Relaxed structures: P3221 SiO2(01-11) on Fm-3m PbS(110)

3 cells of SiO2(01-11) on 4 of PbS(110), with [11-2-3] along [1-1-2]; the film is strained by +0.3% and −0.4% in the plane and +0.1% along its normal. The learned potential PET-MAD placed the film on the substrate, for up to three pairs of terminations. DFT then relaxed up to 6 Å on each side of the interface, with the rest of the substrate held and the rest of the film rigid, and the same atoms of each slab alone.

The strained slab of P3221 SiO2(01-11) alone (108 O and 54 Si atoms), relaxed in r2SCAN+rVV10:
162
Lattice="4.2033 5.9444 0 -12.6099 5.9444 0 0 0 32" pbc="T T F"
O -0.141 3.422 6.642
O -2.618 5.688 6.667
O -5.456 9.827 6.751
O -2.892 2.793 7.386
O -5.564 6.934 7.43
O -7.251 4.845 7.539
O -0.23 6.614 7.525
O -10.095 9.119 7.459
Si -3.069 4.373 7.58
Si 0.869 3.108 7.741
Si -5.905 8.497 7.665
O -4.673 4.481 7.776
O -7.508 8.494 7.805
Si -1.739 6.274 7.938
O 2.413 6.454 7.929
Si -8.748 4.491 8
Si -5.873 5.488 8.108
Si 1.071 7.335 8.105
Si -8.785 9.33 8.332
O 0.688 1.572 8.486
O -8.231 10.865 8.482
Si -0.384 0.445 8.668
O -2.085 4.906 8.806
O -2.312 7.512 8.849
O -4.876 9.047 8.854
O -9.234 5.711 8.977
O 0.735 4.045 9.112
O -5.983 5.548 9.735
O 0.923 7.39 9.751
O -9.071 8.89 9.859
O -0.868 0.681 10.519
Si -2.473 7.72 10.464
Si -9.43 5.718 10.596
Si 0.441 3.881 10.658
O -3.75 4.548 10.806
O -6.598 8.441 10.791
O -5.953 3.151 10.911
Si -5.354 4.659 10.947
O -11.024 5.882 10.908
Si 1.629 6.633 10.977
O -4.006 7.737 10.989
O -1.119 3.886 11.083
Si -8.178 8.402 11.095
O -8.902 4.349 11.234
O -1.815 6.425 11.204
O 0.99 2.492 11.305
O 1.271 5.113 11.324
O -8.631 6.878 11.382
Si 0.537 0.981 11.508
Si -2.321 4.9 11.475
Si -5.159 8.762 11.461
O -2.9 1.47 12.326
O -5.702 5.433 12.326
O -8.505 9.396 12.326
O 0.234 0.711 13.066
O -2.568 4.674 13.066
O -5.37 8.637 13.066
Si -5.935 5.303 13.921
Si 1.071 7.285 13.921
Si -8.737 9.266 13.921
O -0.241 4.041 14.074
O -10.049 6.023 14.074
O -3.043 8.004 14.074
O 2.289 3.368 14.238
O -7.518 5.35 14.238
O -0.513 7.331 14.238
Si -1.832 4.056 14.359
Si -11.64 6.038 14.359
Si -4.634 8.019 14.359
O -5.364 3.903 14.476
O 1.642 5.885 14.476
O -8.166 7.866 14.476
O -2.353 2.552 14.644
O -5.155 6.515 14.644
O -7.957 10.478 14.644
Si 1.162 4.375 14.794
Si -8.646 6.357 14.794
Si -1.641 8.338 14.794
O 0.635 0.997 15.65
O -2.167 4.96 15.65
O -4.969 8.923 15.65
O 0.967 4.202 16.39
O -8.84 6.183 16.39
O -1.835 8.165 16.39
Si 0.403 0.868 17.244
Si -2.399 4.831 17.244
Si -5.202 8.794 17.244
O -6.514 5.55 17.398
O 0.492 7.532 17.398
O -9.316 9.513 17.398
O -1.181 0.914 17.562
O -3.983 4.877 17.562
O -6.785 8.84 17.562
Si 1.703 3.584 17.683
Si -8.105 5.566 17.683
Si -1.099 7.547 17.683
O -1.828 3.431 17.8
O -4.631 7.394 17.8
O -7.433 11.357 17.8
O 1.182 2.08 17.968
O -1.62 6.043 17.968
O -4.422 10.006 17.968
Si -2.309 1.921 18.118
Si -5.111 5.885 18.118
Si -7.913 9.847 18.118
O 1.368 4.488 18.974
O -8.44 6.469 18.974
O -1.434 8.451 18.974
O -2.503 1.748 19.714
O -5.305 5.711 19.714
O -8.107 9.674 19.714
O -0.171 0.994 20.545
O -2.973 4.957 20.545
O -5.775 8.92 20.545
Si 1.081 4.341 20.55
Si -8.727 6.323 20.55
Si -1.721 8.304 20.55
O -0.483 4.468 20.771
O -10.291 6.45 20.771
O -3.285 8.432 20.771
Si -1.707 1.167 20.97
Si -4.509 5.13 20.97
Si -7.311 9.093 20.97
O 1.627 2.952 21.116
O -8.181 4.933 21.116
O -1.176 6.915 21.116
Si -1.652 5.377 21.404
Si -11.46 7.358 21.404
Si -4.454 9.339 21.404
O -5.14 3.593 21.492
O 1.865 5.574 21.492
O -7.943 7.556 21.492
O -1.859 2.198 22.162
O -4.661 6.161 22.162
O -7.463 10.124 22.162
O 0.83 1.181 22.936
O -1.972 5.144 22.936
O -4.774 9.107 22.936
Si -5.17 3.153 23.441
Si 1.836 5.134 23.441
Si -7.972 7.115 23.441
O 0.42 4.473 23.512
O -9.388 6.455 23.512
O -2.382 8.436 23.512
O -3.953 2.17 23.597
O -6.755 6.133 23.597
O -9.558 10.096 23.597
Si -2.337 2.111 23.723
Si -5.139 6.074 23.723
Si -7.941 10.037 23.723
O -4.843 4.538 24.143
O 2.163 6.52 24.143
O -7.645 8.501 24.143
Si -1.069 4.745 24.294
Si -10.877 6.726 24.294
Si -3.871 8.708 24.294
O -1.638 3.216 24.605
O -4.44 7.179 24.605
O -7.242 11.142 24.605
O -8.012 3.811 25.41
O -1.007 5.793 25.41
O -10.814 7.774 25.41
